Relaxed structures from a DFT study of the reaction Si-O + HCl → Si-Cl + H-O of one molecule with one Si-O bond in fluorosilicate glass (SiOF) with 7% F (modelled as Si36F8O68)

They can include metastable forms, forms that only their symmetry keeps from distorting, and reference structures, such as a clean host or a free molecule. Many lattices were held, and may come from another functional. Learned potentials proposed many of the starting structures, and made any amorphous part.

A cell of the film with the gas or its products, at a minimum along the reaction's path (1 Cl, 8 F, 1 H, 68 O and 36 Si atoms), relaxed in r2SCAN+rVV10:
114
Lattice="12.0532 0.0236 -0.2607 0.0233 12.0602 -0.1696 -0.2632 -0.1715 11.6149" pbc="T T T"
O 5.626 3.727 -0.172
Si 4.117 11.24 -0.064
O 3.174 7.282 0.039
O 10.924 2.619 0.153
O 8.985 0.877 0.486
O 11.083 8.46 0.476
O 5.607 11.004 0.542
O 7.229 7.065 0.552
O 3.509 2.518 0.908
O 3.174 12.019 0.993
Si 4.635 3.68 1.092
Si 9.91 1.962 1.249
O 3.915 5.087 1.282
Si 3.282 6.55 1.465
Si 2.943 1.37 1.909
O 8.906 3.043 1.898
O 1.774 6.507 2.016
Si 7.877 7.032 2.033
Si 10.663 8.418 2.035
Si 6.108 11.237 2.052
O 9.094 8.083 2.163
F 7.49 10.506 2.244
O 1.394 1.583 2.257
O 8.438 5.55 2.301
O 10.824 1.294 2.383
O 5.5 3.282 2.418
O 6.281 0.746 2.545
O 4.205 7.316 2.554
O 11.003 9.869 2.667
O 11.514 7.253 2.773
Si 8.91 4.208 3.02
O 4.963 10.608 2.983
O 6.736 7.373 3.11
Si 0.228 1.323 3.341
O 3.839 1.441 3.28
Si 5.4 1.904 3.274
Si 0.906 6.589 3.364
O 10.399 4.32 3.607
Si 5.276 7.311 3.77
O 0.443 11.925 3.833
O 0.806 5.077 3.916
Si 11.515 10.709 3.95
O 7.929 3.823 4.248
O 2.725 9.826 4.229
Si 11.808 4.087 4.332
Si 4.322 10.053 4.337
O 0.245 2.533 4.42
O 1.645 7.473 4.497
O 5.019 8.631 4.672
O 10.233 11.326 4.712
O 6.009 2.119 4.756
O 5.099 6.051 4.788
O 8.573 1.35 4.938
Si 7.516 2.559 5.143
Si 1.715 8.946 5.159
O 0.286 9.69 5.175
Cl 8.612 7.082 5.494
F 7.418 10.097 5.548
O 4.588 11.116 5.512
Si 9.586 0.423 5.794
O 11.7 4.475 5.9
F 11.613 7.091 6.122
F 10.73 1.348 6.376
Si 4.852 5.847 6.375
H 8.689 6.295 6.518
O 3.752 4.655 6.629
F 7.535 2.941 6.677
O 2.244 8.823 6.678
O 8.838 11.819 6.869
Si 7.655 10.732 6.982
O 6.219 5.456 7.134
Si -0.024 5.721 7.098
O 4.271 7.177 7.068
Si 4.756 11.152 7.108
O 1.549 5.867 7.424
O 6.307 11.498 7.433
Si 3.459 8.427 7.667
Si 2.655 4.756 7.812
O 4.446 9.71 7.772
O 3.755 0.235 7.852
O 8.066 9.563 8.011
O 1.834 3.404 8.137
O 8.578 5.45 8.203
O 11.208 5.584 8.199
Si 6.986 5.288 8.538
F 3.443 5.194 9.124
Si 9.908 5.521 9.134
O 6.672 3.859 9.202
O 2.954 8.067 9.156
Si 3.629 0.932 9.3
O 4.555 2.26 9.314
O 11.768 2.458 9.293
Si 1.294 2.707 9.499
O 2.095 1.324 9.641
O 6.64 6.455 9.583
Si 8.436 9.785 9.579
O 9.305 1.614 9.694
O 9.999 9.458 9.853
O 8.095 11.326 9.881
O 9.932 4.197 10.034
Si 5.86 2.807 10.103
O 9.897 6.822 10.091
Si 10.434 2.673 10.177
F 0.122 8.049 10.169
O 4.108 -0.128 10.398
O 6.794 1.542 10.469
Si 10.714 8.162 10.504
O 7.586 8.789 10.497
Si 8.206 0.775 10.561
F 1.614 3.708 10.69
Si 3.496 8.232 10.669
O 5.099 8.152 10.736
Si 6.58 7.557 10.751
O 3.089 9.7 11.213

A cell of the film after the reaction (1 Cl, 8 F, 1 H, 68 O and 36 Si atoms), relaxed in r2SCAN+rVV10:
114
Lattice="12.0532 0.0236 -0.2607 0.0233 12.0602 -0.1696 -0.2632 -0.1715 11.6149" pbc="T T T"
O 3.317 9.98 -0.132
O 5.896 3.434 0.023
Si 3.979 11.439 -0.042
O 10.868 2.48 0.054
O 3.327 7.388 0.121
O 10.937 8.556 0.336
O 8.945 0.725 0.429
O 5.522 11.412 0.478
O 7.09 7.278 0.738
O 3.531 2.76 1.079
O 3.05 0.208 1.171
Si 9.854 1.846 1.169
Si 4.839 3.719 1.197
O 4.38 5.245 1.161
Si 3.559 6.586 1.502
O 8.811 2.928 1.761
Si 10.753 8.382 1.928
Si 2.941 1.574 2.015
F 7.404 10.513 2.021
Si 6.063 11.343 1.994
O 8.306 5.459 2.136
O 2.116 6.29 2.135
Si 7.902 7.022 2.115
O 9.226 7.936 2.213
O 10.807 1.256 2.313
O 1.396 1.799 2.367
O 11.786 7.245 2.426
O 5.584 3.338 2.595
O 4.43 7.381 2.616
O 11.075 9.813 2.623
O 6.325 0.765 2.733
Si 8.898 4.145 2.827
O 4.922 10.602 2.855
O 10.452 4.328 3.184
Si 0.179 1.369 3.336
Si 1.053 6.54 3.319
O 3.875 1.52 3.37
Si 5.45 1.949 3.429
O 6.936 7.31 3.378
O 0.474 11.942 3.741
Si 5.415 7.377 3.905
Si 11.567 10.709 3.876
O 0.787 5.085 3.962
O 8.086 3.782 4.182
Si 11.669 4.128 4.223
O 2.789 9.827 4.255
Si 4.374 10.118 4.285
O 0.059 2.539 4.453
O 1.655 7.5 4.478
O 10.283 11.353 4.615
O 5.147 8.76 4.704
O 6.1 2.193 4.895
O 5.107 6.185 4.972
O 8.643 1.356 5.064
Cl 10.27 7.047 5.137
O 0.337 9.733 5.147
Si 7.641 2.617 5.189
Si 1.751 8.96 5.162
F 7.513 10.086 5.4
O 4.653 11.27 5.379
O 11.27 4.524 5.733
Si 9.678 0.369 5.814
F 10.831 1.245 6.456
Si 4.688 5.99 6.527
O 3.374 5.024 6.614
Si 11.358 6.003 6.58
F 7.744 3.152 6.676
O 2.23 8.847 6.704
Si 7.712 10.663 6.863
O 8.978 11.657 6.856
O 0.939 6.065 6.986
Si 4.838 11.321 6.98
O 4.337 7.387 7.237
O 6.417 11.534 7.276
O 5.913 5.359 7.371
Si 2.087 5.122 7.589
F 11.03 7.228 7.644
O 3.939 0.474 7.734
H 10.771 4.043 7.661
Si 3.458 8.636 7.737
O 4.401 9.944 7.689
O 10.735 4.98 7.94
O 7.975 9.433 7.866
O 1.454 3.678 7.967
O 8.271 5.69 8.504
Si 6.72 5.255 8.758
F 2.616 5.719 8.965
Si 3.542 1.023 9.195
O 1.986 1.455 9.236
O 11.614 2.509 9.151
Si 9.67 5.368 9.205
Si 1.139 2.81 9.289
O 6.67 3.734 9.287
O 2.986 8.4 9.263
Si 8.455 9.528 9.413
O 4.469 2.304 9.515
O 10.026 9.173 9.549
O 9.298 1.339 9.615
O 6.177 6.246 9.916
O 8.124 11.038 9.885
O 9.604 3.968 9.975
Si 10.303 2.511 10.098
O 10.235 6.535 10.13
Si 5.906 2.637 10.181
O 3.748 -0.14 10.278
O 6.774 1.276 10.299
F 0.28 8.043 10.27
O 7.691 8.421 10.287
Si 10.806 8.04 10.395
Si 8.188 0.516 10.492
F 1.522 3.655 10.575
Si 6.464 7.543 10.845
Si 3.531 8.431 10.787
O 5.151 8.462 10.785
